Relaxed structures from a DFT study of the reaction GaCH3(g) → GaCH3* (adsorption of a growth species) on clean GaAs(001)-c(4×4)β

They can include metastable forms and reference structures, such as a clean host or a free molecule. Learned potentials proposed many of the starting structures, and made any amorphous part.

A slab (As38CGa25H15), relaxed in r2SCAN+rVV10 with the first 28 atoms held:
79
Lattice="11.2954 0 0 0 11.2954 0 0 0 27.5" pbc="T T F"
H 0.589 0.589 6
H 6.237 0.589 6
H 2.235 2.235 6
H 7.882 2.235 6
H 5.058 5.058 6
H 10.706 5.058 6
H 0.589 6.237 6
H 6.237 6.237 6
H 2.235 7.882 6
H 7.882 7.882 6
H 5.058 10.706 6
H 10.706 10.706 6
As 1.412 1.412 6.994
As 7.06 1.412 6.994
As 4.236 4.236 6.994
As 9.883 4.236 6.994
As 1.412 7.06 6.994
As 7.06 7.06 6.994
As 4.236 9.883 6.994
As 9.883 9.883 6.994
Ga 2.824 0 8.406
Ga 8.472 0 8.406
Ga 0 2.824 8.406
Ga 5.648 2.824 8.406
Ga 2.824 5.648 8.406
Ga 8.472 5.648 8.406
Ga 0 8.472 8.406
Ga 5.648 8.472 8.406
As 4.232 1.45 9.811
As 9.876 1.428 9.844
As 1.464 4.215 9.812
As 7.098 4.2 9.806
As 4.212 7.106 9.808
As 9.875 7.121 9.817
As 1.423 9.877 9.817
As 7.115 9.893 9.823
Ga 5.671 5.664 11.147
Ga 5.701 0.058 11.199
Ga 0.041 5.681 11.162
Ga 2.881 8.562 11.246
Ga 0.021 0.001 11.272
Ga 2.878 2.853 11.269
Ga 8.528 2.877 11.276
Ga 8.615 8.632 11.28
As 7.145 7.105 12.464
As 9.96 4.294 12.607
As 1.415 7.141 12.595
As 4.261 10.004 12.614
As 1.492 1.385 12.651
As 7.069 1.473 12.702
As 4.297 4.277 12.65
As 9.981 9.939 12.878
Ga 5.708 8.495 13.796
Ga 2.736 5.624 13.939
Ga 8.665 5.884 13.917
Ga 11.258 2.748 13.972
Ga 5.582 2.829 14.148
Ga 2.925 0.05 14.188
Ga 8.58 0.235 14.199
Ga 0.211 8.473 14.289
As 4.322 7.047 15.184
As 7.201 4.479 15.274
As 1.332 4.225 15.382
As 6.941 9.735 15.46
As 9.862 7.138 15.605
As 4.41 1.369 15.685
As 10.005 1.554 15.707
As 1.605 9.96 15.717
Ga 2.549 2.527 16.633
As 8.923 3.506 16.79
As 10.85 5.238 16.783
As 5.875 6.008 16.761
As 3.286 8.513 16.821
As 7.185 8.101 17.265
As 5.349 9.855 17.312
C 1.827 2.069 18.387
H 1.804 0.983 18.491
H 0.823 2.468 18.523
H 2.483 2.479 19.159

A slab (As38CGa25H15), relaxed in r2SCAN+rVV10 with the first 28 atoms held:
79
Lattice="11.2954 0 0 0 11.2954 0 0 0 27.5" pbc="T T F"
H 0.589 0.589 6
H 6.237 0.589 6
H 2.235 2.235 6
H 7.882 2.235 6
H 5.058 5.058 6
H 10.706 5.058 6
H 0.589 6.237 6
H 6.237 6.237 6
H 2.235 7.882 6
H 7.882 7.882 6
H 5.058 10.706 6
H 10.706 10.706 6
As 1.412 1.412 6.994
As 7.06 1.412 6.994
As 4.236 4.236 6.994
As 9.883 4.236 6.994
As 1.412 7.06 6.994
As 7.06 7.06 6.994
As 4.236 9.883 6.994
As 9.883 9.883 6.994
Ga 2.824 0 8.406
Ga 8.472 0 8.406
Ga 0 2.824 8.406
Ga 5.648 2.824 8.406
Ga 2.824 5.648 8.406
Ga 8.472 5.648 8.406
Ga 0 8.472 8.406
Ga 5.648 8.472 8.406
As 9.872 1.448 9.826
As 4.213 1.469 9.819
As 1.469 4.213 9.819
As 7.083 4.222 9.812
As 4.222 7.083 9.812
As 9.886 7.102 9.81
As 1.448 9.872 9.826
As 7.102 9.886 9.81
Ga 0.038 0.038 11.222
Ga 5.662 0.035 11.175
Ga 5.607 5.607 11.215
Ga 0.034 5.662 11.175
Ga 8.601 8.601 11.238
Ga 2.919 2.919 11.312
Ga 8.552 2.925 11.253
Ga 2.925 8.552 11.253
As 7.101 7.101 12.435
As 1.462 1.462 12.624
As 7.051 1.505 12.561
As 1.505 7.051 12.561
As 9.968 4.297 12.672
As 4.297 9.968 12.672
As 9.971 9.971 12.759
As 4.273 4.272 12.85
Ga 8.434 5.746 13.901
Ga 5.746 8.434 13.901
Ga 8.47 0.219 14.012
Ga 0.219 8.47 14.012
Ga 2.912 0.14 14.084
Ga 0.14 2.912 14.083
Ga 5.658 2.681 14.21
Ga 2.682 5.658 14.21
As 9.876 7.146 15.32
As 7.146 9.877 15.32
As 7.082 4.395 15.4
As 4.395 7.082 15.399
As 9.918 1.543 15.484
As 1.543 9.918 15.484
As 4.199 1.387 15.736
As 1.388 4.199 15.736
As 8.927 3.461 16.817
As 10.746 5.318 16.797
As 3.46 8.927 16.817
As 8.89 8.891 16.794
As 5.318 10.746 16.798
Ga 10.745 10.745 16.796
As 5.783 5.784 16.956
H 0.69 0.625 18.684
C 11.182 11.183 18.662
H 10.307 0.298 19.166
H 0.211 10.286 19.193

A slab (As38CGa25H15), relaxed in r2SCAN+rVV10 with the first 28 atoms held:
79
Lattice="11.2954 0 0 0 11.2954 0 0 0 27.5" pbc="T T F"
H 0.589 0.589 6
H 6.237 0.589 6
H 2.235 2.235 6
H 7.882 2.235 6
H 5.058 5.058 6
H 10.706 5.058 6
H 0.589 6.237 6
H 6.237 6.237 6
H 2.235 7.882 6
H 7.882 7.882 6
H 5.058 10.706 6
H 10.706 10.706 6
As 1.412 1.412 6.994
As 7.06 1.412 6.994
As 4.236 4.236 6.994
As 9.883 4.236 6.994
As 1.412 7.06 6.994
As 7.06 7.06 6.994
As 4.236 9.883 6.994
As 9.883 9.883 6.994
Ga 2.824 0 8.406
Ga 8.472 0 8.406
Ga 0 2.824 8.406
Ga 5.648 2.824 8.406
Ga 2.824 5.648 8.406
Ga 8.472 5.648 8.406
Ga 0 8.472 8.406
Ga 5.648 8.472 8.406
As 9.866 1.445 9.817
As 4.227 1.47 9.82
As 1.471 4.222 9.816
As 7.086 4.204 9.814
As 4.208 7.088 9.833
As 9.897 7.104 9.811
As 1.432 9.862 9.815
As 7.108 9.891 9.816
Ga 0.028 0.033 11.202
Ga 5.692 0.059 11.189
Ga 5.643 5.626 11.202
Ga 0.08 5.699 11.185
Ga 8.6 8.592 11.239
Ga 2.898 2.898 11.294
Ga 8.54 2.893 11.263
Ga 2.857 8.528 11.28
As 7.15 7.076 12.465
As 1.459 1.428 12.599
As 9.974 4.313 12.589
As 4.232 10.017 12.59
As 7.115 1.462 12.675
As 1.425 7.103 12.715
As 10 9.949 12.74
As 4.281 4.261 12.791
Ga 5.687 8.493 13.729
Ga 8.662 5.852 13.924
Ga 0.054 2.871 13.963
Ga 2.857 0.08 14.112
Ga 8.551 0.073 14.11
Ga 5.624 2.704 14.19
Ga 2.726 5.609 14.187
Ga 0.104 8.553 14.24
As 7.193 4.446 15.284
As 4.41 7.178 15.32
As 6.986 9.797 15.288
As 9.958 1.563 15.525
As 1.46 3.954 15.625
As 9.911 7.069 15.595
As 1.533 10.018 15.645
As 4.172 1.422 15.702
As 8.798 3.298 16.82
As 6.221 6.218 16.76
As 8.003 8.09 16.757
As 3.437 8.95 16.789
As 5.277 10.78 16.774
Ga 0.43 2.156 17.331
As 10.927 4.504 17.256
H 2.377 0.782 18.167
C 1.38 0.979 18.56
H 0.839 0.04 18.663
H 1.458 1.482 19.524

A slab (As38CGa25H15), relaxed in r2SCAN+rVV10 with the first 28 atoms held:
79
Lattice="11.2954 0 0 0 11.2954 0 0 0 27.5" pbc="T T F"
H 0.589 0.589 6
H 6.237 0.589 6
H 2.235 2.235 6
H 7.882 2.235 6
H 5.058 5.058 6
H 10.706 5.058 6
H 0.589 6.237 6
H 6.237 6.237 6
H 2.235 7.882 6
H 7.882 7.882 6
H 5.058 10.706 6
H 10.706 10.706 6
As 1.412 1.412 6.994
As 7.06 1.412 6.994
As 4.236 4.236 6.994
As 9.883 4.236 6.994
As 1.412 7.06 6.994
As 7.06 7.06 6.994
As 4.236 9.883 6.994
As 9.883 9.883 6.994
Ga 2.824 0 8.406
Ga 8.472 0 8.406
Ga 0 2.824 8.406
Ga 5.648 2.824 8.406
Ga 2.824 5.648 8.406
Ga 8.472 5.648 8.406
Ga 0 8.472 8.406
Ga 5.648 8.472 8.406
As 9.866 1.445 9.817
As 4.227 1.47 9.82
As 1.471 4.222 9.816
As 7.086 4.204 9.814
As 4.208 7.088 9.832
As 9.897 7.103 9.811
As 1.432 9.862 9.815
As 7.108 9.891 9.816
Ga 0.028 0.034 11.202
Ga 5.693 0.06 11.188
Ga 5.643 5.626 11.201
Ga 0.08 5.698 11.186
Ga 8.601 8.593 11.239
Ga 2.898 2.899 11.294
Ga 8.541 2.894 11.264
Ga 2.857 8.528 11.278
As 7.15 7.076 12.464
As 1.458 1.428 12.598
As 9.976 4.311 12.592
As 4.233 10.016 12.588
As 7.115 1.464 12.675
As 1.426 7.104 12.713
As 9.999 9.95 12.74
As 4.28 4.263 12.791
Ga 5.688 8.494 13.728
Ga 8.661 5.85 13.922
Ga 0.056 2.869 13.968
Ga 2.856 0.078 14.108
Ga 8.551 0.077 14.111
Ga 5.622 2.705 14.188
Ga 2.724 5.609 14.186
Ga 0.103 8.553 14.237
As 7.191 4.447 15.284
As 4.411 7.179 15.319
As 6.986 9.799 15.287
As 9.959 1.561 15.528
As 1.464 3.954 15.628
As 9.912 7.067 15.591
As 1.533 10.016 15.641
As 4.171 1.419 15.697
As 8.799 3.299 16.818
As 6.223 6.222 16.76
As 8.006 8.093 16.754
As 3.437 8.95 16.788
As 5.276 10.781 16.772
Ga 0.427 2.158 17.344
As 10.929 4.507 17.253
H 2.419 0.872 18.202
C 1.391 0.97 18.553
H 0.918 11.285 18.568
H 1.385 1.415 19.548

A slab (As38CGa25H15), relaxed in r2SCAN+rVV10 with the first 28 atoms held:
79
Lattice="11.2954 0 0 0 11.2954 0 0 0 27.5" pbc="T T F"
H 0.589 0.589 6
H 6.237 0.589 6
H 2.235 2.235 6
H 7.882 2.235 6
H 5.058 5.058 6
H 10.706 5.058 6
H 0.589 6.237 6
H 6.237 6.237 6
H 2.235 7.882 6
H 7.882 7.882 6
H 5.058 10.706 6
H 10.706 10.706 6
As 1.412 1.412 6.994
As 7.06 1.412 6.994
As 4.236 4.236 6.994
As 9.883 4.236 6.994
As 1.412 7.06 6.994
As 7.06 7.06 6.994
As 4.236 9.883 6.994
As 9.883 9.883 6.994
Ga 2.824 0 8.406
Ga 8.472 0 8.406
Ga 0 2.824 8.406
Ga 5.648 2.824 8.406
Ga 2.824 5.648 8.406
Ga 8.472 5.648 8.406
Ga 0 8.472 8.406
Ga 5.648 8.472 8.406
As 9.872 1.43 9.82
As 4.231 1.456 9.817
As 1.468 4.236 9.817
As 7.09 4.205 9.814
As 4.198 7.094 9.809
As 9.89 7.11 9.836
As 1.429 9.875 9.816
As 7.113 9.891 9.817
Ga 0.039 0.037 11.231
Ga 5.69 0.041 11.194
Ga 5.633 5.639 11.169
Ga 0.076 5.703 11.212
Ga 2.908 2.903 11.266
Ga 8.538 2.874 11.257
Ga 2.854 8.531 11.255
Ga 8.591 8.607 11.271
As 7.058 7.131 12.462
As 1.456 1.486 12.599
As 10.02 4.237 12.59
As 4.279 9.94 12.591
As 7.092 1.448 12.674
As 4.253 4.305 12.739
As 1.485 7.104 12.719
As 9.975 9.99 12.795
Ga 8.535 5.73 13.729
Ga 5.561 8.372 13.923
Ga 2.877 0.061 13.966
Ga 0.077 2.854 14.11
Ga 5.674 2.856 14.108
Ga 8.6 0.226 14.189
Ga 2.826 5.67 14.242
Ga 0.206 8.612 14.192
As 7.247 4.418 15.29
As 9.805 7.053 15.32
As 7.042 9.768 15.283
As 4.263 1.378 15.528
As 4.305 7.166 15.596
As 1.486 10.257 15.63
As 10.047 1.521 15.695
As 1.409 4.197 15.651
As 6.213 6.128 16.746
As 8.957 3.453 16.784
As 10.797 5.28 16.782
As 7.997 7.997 16.772
As 5.44 10.936 16.809
Ga 2.51 0.767 17.342
As 3.319 9.72 17.258
H 0.525 2.057 18.219
C 1.551 1.942 18.568
H 2.035 2.916 18.6
H 1.554 1.48 19.556

A slab (As38CGa25H15), relaxed in r2SCAN+rVV10 with the first 28 atoms held:
79
Lattice="11.2954 0 0 0 11.2954 0 0 0 27.5" pbc="T T F"
H 0.589 0.589 6
H 6.237 0.589 6
H 2.235 2.235 6
H 7.882 2.235 6
H 5.058 5.058 6
H 10.706 5.058 6
H 0.589 6.237 6
H 6.237 6.237 6
H 2.235 7.882 6
H 7.882 7.882 6
H 5.058 10.706 6
H 10.706 10.706 6
As 1.412 1.412 6.994
As 7.06 1.412 6.994
As 4.236 4.236 6.994
As 9.883 4.236 6.994
As 1.412 7.06 6.994
As 7.06 7.06 6.994
As 4.236 9.883 6.994
As 9.883 9.883 6.994
Ga 2.824 0 8.406
Ga 8.472 0 8.406
Ga 0 2.824 8.406
Ga 5.648 2.824 8.406
Ga 2.824 5.648 8.406
Ga 8.472 5.648 8.406
Ga 0 8.472 8.406
Ga 5.648 8.472 8.406
As 9.866 1.435 9.831
As 4.222 1.466 9.816
As 1.464 4.222 9.813
As 7.097 4.193 9.817
As 4.219 7.089 9.813
As 9.881 7.117 9.81
As 1.434 9.873 9.817
As 7.104 9.9 9.82
Ga 0.023 0.02 11.236
Ga 5.683 0.065 11.194
Ga 5.645 5.623 11.177
Ga 0.032 5.676 11.171
Ga 2.894 8.548 11.246
Ga 2.891 2.889 11.286
Ga 8.545 2.886 11.29
Ga 8.615 8.632 11.25
As 7.153 7.087 12.419
As 1.427 1.461 12.613
As 9.982 4.28 12.636
As 1.445 7.109 12.589
As 4.246 10.017 12.623
As 7.088 1.449 12.697
As 4.277 4.274 12.757
As 9.998 9.95 12.82
Ga 5.748 8.5 13.737
Ga 8.643 5.864 13.889
Ga 2.803 0.089 14.093
Ga 0.055 2.861 14.096
Ga 2.593 5.547 14.062
Ga 8.662 0.257 14.167
Ga 5.617 2.75 14.184
Ga 0.182 8.448 14.2
As 4.323 7.108 15.137
As 7.181 4.486 15.303
As 7.043 9.74 15.383
As 9.833 7.17 15.527
As 4.055 1.529 15.692
As 10.009 1.58 15.719
As 1.452 4.118 15.66
As 1.456 10.031 15.657
As 5.18 10.817 16.534
As 3.423 8.882 16.569
As 8.934 3.542 16.804
As 10.847 5.294 16.753
As 5.863 6.089 16.777
As 7.261 8.09 17.261
Ga 5.286 9.131 18.406
C 4.645 9.399 20.225
H 3.804 10.092 20.213
H 4.317 8.446 20.642
H 5.443 9.806 20.846

A slab (As38CGa25H15), relaxed in r2SCAN+rVV10 with the first 28 atoms held:
79
Lattice="11.2954 0 0 0 11.2954 0 0 0 27.5" pbc="T T F"
H 0.589 0.589 6
H 6.237 0.589 6
H 2.235 2.235 6
H 7.882 2.235 6
H 5.058 5.058 6
H 10.706 5.058 6
H 0.589 6.237 6
H 6.237 6.237 6
H 2.235 7.882 6
H 7.882 7.882 6
H 5.058 10.706 6
H 10.706 10.706 6
As 1.412 1.412 6.994
As 7.06 1.412 6.994
As 4.236 4.236 6.994
As 9.883 4.236 6.994
As 1.412 7.06 6.994
As 7.06 7.06 6.994
As 4.236 9.883 6.994
As 9.883 9.883 6.994
Ga 2.824 0 8.406
Ga 8.472 0 8.406
Ga 0 2.824 8.406
Ga 5.648 2.824 8.406
Ga 2.824 5.648 8.406
Ga 8.472 5.648 8.406
Ga 0 8.472 8.406
Ga 5.648 8.472 8.406
As 9.873 1.434 9.817
As 4.222 1.464 9.813
As 1.467 4.222 9.816
As 7.09 4.219 9.813
As 4.194 7.097 9.817
As 9.9 7.103 9.819
As 1.435 9.866 9.831
As 7.117 9.881 9.809
Ga 0.02 0.023 11.236
Ga 5.676 0.032 11.171
Ga 8.548 2.893 11.247
Ga 5.623 5.644 11.177
Ga 0.065 5.683 11.194
Ga 8.632 8.615 11.25
Ga 2.889 2.891 11.286
Ga 2.886 8.545 11.289
As 7.087 7.153 12.419
As 1.46 1.427 12.614
As 7.108 1.445 12.589
As 10.018 4.245 12.623
As 4.28 9.983 12.636
As 1.449 7.088 12.695
As 4.274 4.276 12.756
As 9.95 9.998 12.819
Ga 8.5 5.749 13.735
Ga 5.864 8.644 13.889
Ga 2.861 0.055 14.097
Ga 5.546 2.592 14.062
Ga 0.088 2.803 14.094
Ga 8.446 0.18 14.2
Ga 2.749 5.616 14.183
Ga 0.259 8.662 14.164
As 7.107 4.323 15.136
As 4.486 7.18 15.302
As 9.74 7.043 15.383
As 7.169 9.832 15.528
As 4.118 1.451 15.66
As 10.029 1.456 15.657
As 1.53 4.055 15.692
As 1.579 10.009 15.718
As 10.816 5.18 16.534
As 8.881 3.426 16.569
As 6.088 5.864 16.775
As 3.541 8.932 16.804
As 5.293 10.844 16.754
As 8.089 7.262 17.258
Ga 9.129 5.289 18.405
H 9.935 3.731 20.23
C 9.387 4.673 20.234
H 8.418 4.522 20.71
H 9.95 5.416 20.798

A slab (As38CGa25H15), relaxed in r2SCAN+rVV10 with the first 28 atoms held:
79
Lattice="11.2954 0 0 0 11.2954 0 0 0 27.5" pbc="T T F"
H 0.589 0.589 6
H 6.237 0.589 6
H 2.235 2.235 6
H 7.882 2.235 6
H 5.058 5.058 6
H 10.706 5.058 6
H 0.589 6.237 6
H 6.237 6.237 6
H 2.235 7.882 6
H 7.882 7.882 6
H 5.058 10.706 6
H 10.706 10.706 6
As 1.412 1.412 6.994
As 7.06 1.412 6.994
As 4.236 4.236 6.994
As 9.883 4.236 6.994
As 1.412 7.06 6.994
As 7.06 7.06 6.994
As 4.236 9.883 6.994
As 9.883 9.883 6.994
Ga 2.824 0 8.406
Ga 8.472 0 8.406
Ga 0 2.824 8.406
Ga 5.648 2.824 8.406
Ga 2.824 5.648 8.406
Ga 8.472 5.648 8.406
Ga 0 8.472 8.406
Ga 5.648 8.472 8.406
As 9.876 1.434 9.816
As 4.232 1.467 9.831
As 1.468 4.224 9.818
As 7.095 4.196 9.816
As 4.213 7.084 9.808
As 9.877 7.109 9.814
As 1.437 9.876 9.815
As 7.101 9.903 9.82
Ga 0.046 0.048 11.224
Ga 5.684 0.049 11.222
Ga 5.617 5.602 11.18
Ga 0.041 5.683 11.177
Ga 2.902 8.555 11.241
Ga 8.59 8.61 11.247
Ga 2.914 2.916 11.3
Ga 8.548 2.87 11.262
As 7.057 7.121 12.417
As 1.487 1.454 12.615
As 10.008 4.236 12.622
As 1.466 7.098 12.591
As 4.271 9.974 12.639
As 7.119 1.465 12.695
As 4.256 4.303 12.817
As 9.978 9.979 12.758
Ga 8.476 5.724 13.736
Ga 5.581 8.362 13.886
Ga 2.878 0.073 14.1
Ga 0.127 2.844 14.094
Ga 0.339 8.674 14.066
Ga 8.603 0.181 14.182
Ga 5.561 2.677 14.165
Ga 2.746 5.773 14.201
As 9.894 7.126 15.137
As 7.054 9.732 15.297
As 7.19 4.478 15.384
As 4.387 7.063 15.522
As 4.211 1.365 15.724
As 10.161 1.408 15.686
As 1.48 4.188 15.665
As 1.492 10.099 15.66
As 9.051 3.414 16.542
As 10.806 5.351 16.565
As 8.36 8.138 16.785
As 3.395 8.941 16.76
As 5.304 10.697 16.794
As 6.958 6.137 17.254
Ga 8.936 5.11 18.405
H 10.4 4.177 20.248
C 9.564 4.875 20.234
H 9.892 5.836 20.629
H 8.757 4.488 20.858
